Relaxed crystal structures

HfTeSe (Cm), relaxed in r2SCAN+rVV10:
{"group": "Cm", "cell": {"a": 6.695, "b": 11.594, "c": 6.616, "beta": 91.71}, "sites": [["Hf", "2a", 0.008, 0, 0], ["Hf", "4b", 0.9915, 0.3331, -0.0011], ["Se", "2a", 0.3406, 0, 0.2289], ["Te", "4b", 0.3369, 0.3344, 0.2724], ["Te", "2a", 0.6594, 0, 0.7316], ["Se", "4b", 0.6554, 0.3316, 0.7731]]}

HfTeS (Cm), relaxed in r2SCAN+rVV10:
{"group": "Cm", "cell": {"a": 6.574, "b": 11.402, "c": 6.638, "beta": 94.5}, "sites": [["Hf", "2a", 0.014, 0, 0], ["Hf", "4b", 0.988, 0.3329, -0.003], ["S", "2a", 0.3537, 0, 0.2031], ["Te", "4b", 0.35, 0.3351, 0.2776], ["Te", "2a", 0.6492, 0, 0.7256], ["S", "4b", 0.6447, 0.3304, 0.7969]]}
